Relaxed surfaces of Ti4CN (Imma)

Miller indices refer to the conventional cell with roughly a = 6.0 Å, b = 6.1 Å, c = 8.5 Å. A slab's termination, or an adsorbate's site, needn't be the most stable one. Unless it was free, the lattice is the bulk crystal's, which may come from another functional.

A (012) slab (12 C, 12 N and 48 Ti atoms, net moment 16.3 μB), relaxed in r2SCAN with the first 30 atoms held:
72
Lattice="5.9992 0 0 0 14.7723 0 0 0 26.8625" pbc="T T F"
Ti 1.456 6.141 11.648
Ti 4.543 6.141 11.648
N 1.5 9.862 11.687
N 4.499 9.862 11.687
Ti 1.544 13.582 11.726
Ti 4.455 13.582 11.726
Ti 0 8.665 12.485
Ti 3 8.708 12.546
Ti 0 1.205 12.628
Ti 3 1.162 12.567
C 0 4.935 12.556
C 3 12.321 12.556
N 1.5 0.008 13.426
N 4.499 0.008 13.426
Ti 1.544 11.06 13.387
Ti 4.455 11.06 13.387
Ti 1.456 3.728 13.465
Ti 4.543 3.728 13.465
Ti 3 13.584 14.224
C 0 2.467 14.295
Ti 0 6.081 14.306
C 3 9.854 14.295
Ti 0 13.627 14.285
Ti 3 6.123 14.367
Ti 1.456 1.206 15.126
Ti 4.543 1.206 15.126
N 1.5 4.927 15.165
N 4.499 4.927 15.165
Ti 1.544 8.647 15.204
Ti 4.455 8.647 15.204
Ti 3 1.088 7.547
Ti 0 1.124 7.588
N 1.509 14.629 8.192
N 4.49 14.629 8.192
Ti 1.579 3.713 8.254
Ti 4.42 3.713 8.254
C 3 2.457 9.089
Ti 3 6.061 9.143
Ti 0 13.623 9.144
Ti 3 13.626 9.149
Ti 0 6.091 9.191
Ti 1.511 1.197 9.929
Ti 4.488 1.197 9.929
N 1.495 4.915 9.94
N 4.504 4.915 9.94
Ti 1.416 8.698 9.991
Ti 4.583 8.698 9.991
Ti 3 3.73 10.744
C 3 0.023 10.844
Ti 0 3.768 10.813
C 0 7.414 10.802
Ti 0 11.059 10.872
Ti 3 11.062 10.917
Ti 0 3.749 15.912
Ti 0 11.13 16.002
Ti 3 11.05 16.041
C 0 0.085 16.099
Ti 3 3.805 16.07
C 3 7.389 16.072
Ti 1.424 13.529 16.804
Ti 4.575 13.529 16.804
Ti 1.582 6.093 16.891
Ti 4.417 6.093 16.891
N 1.491 9.876 16.892
N 4.509 9.876 16.892
C 3 4.962 17.638
Ti 3 8.715 17.651
Ti 0 8.794 17.79
C 0 12.43 17.809
Ti 1.403 11.108 18.518
Ti 4.596 11.108 18.518
C 0 10 19.32
